Relaxed structures: SnHfF6

In SnHfF6, every Hf atom was replaced by Ti or Zr. Each began in the structure of SnHfF6, and the atoms and the lattice relaxed within its symmetry.

SnHfF6 (Fm-3m), relaxed in PBEsol (VASP):
{"group": "Fm-3m", "cell": {"a": 8.756}, "sites": [["F", "24e", 0, 0, 0.2276], ["Hf", "4a", 0, 0, 0], ["Sn", "4b", 0, 0, 0.5]]}

SnHfF6 (Fm-3m), relaxed in r2SCAN (VASP):
{"group": "Fm-3m", "cell": {"a": 8.778}, "sites": [["F", "24e", 0, 0, 0.2271], ["Hf", "4a", 0, 0, 0], ["Sn", "4b", 0, 0, 0.5]]}

SnTiF6 (Fm-3m), unstable to distortion according to a learned potential, relaxed in HSE06 (VASP):
{"group": "Fm-3m", "cell": {"a": 8.548}, "sites": [["F", "24e", 0, 0, 0.2191], ["Sn", "4b", 0, 0, 0.5], ["Ti", "4a", 0, 0, 0]]}

SnZrF6 (Fm-3m), relaxed in HSE06 (VASP):
{"group": "Fm-3m", "cell": {"a": 8.851}, "sites": [["F", "24e", 0, 0, 0.2277], ["Sn", "4b", 0, 0, 0.5], ["Zr", "4a", 0, 0, 0]]}

SnZrF6 (Fm-3m), relaxed in PBEsol (VASP):
{"group": "Fm-3m", "cell": {"a": 8.797}, "sites": [["F", "24e", 0, 0, 0.229], ["Sn", "4b", 0, 0, 0.5], ["Zr", "4a", 0, 0, 0]]}

SnZrF6 (Fm-3m), relaxed in r2SCAN (VASP):
{"group": "Fm-3m", "cell": {"a": 8.828}, "sites": [["F", "24e", 0, 0, 0.2288], ["Sn", "4b", 0, 0, 0.5], ["Zr", "4a", 0, 0, 0]]}

SnTiF6 (Fm-3m), held on the lattice of SnHfF6, relaxed in HSE06 (VASP):
{"group": "Fm-3m", "cell": {"a": 8.81}, "sites": [["F", "24e", 0, 0, 0.2146], ["Sn", "4b", 0, 0, 0.5], ["Ti", "4a", 0, 0, 0]]}

SnTiF6 (Fm-3m), held on the lattice of SnHfF6, relaxed in PBEsol (VASP):
{"group": "Fm-3m", "cell": {"a": 8.756}, "sites": [["F", "24e", 0, 0, 0.2167], ["Sn", "4b", 0, 0, 0.5], ["Ti", "4a", 0, 0, 0]]}

SnTiF6 (Fm-3m), held on the lattice of SnHfF6, relaxed in r2SCAN (VASP):
{"group": "Fm-3m", "cell": {"a": 8.778}, "sites": [["F", "24e", 0, 0, 0.2164], ["Sn", "4b", 0, 0, 0.5], ["Ti", "4a", 0, 0, 0]]}
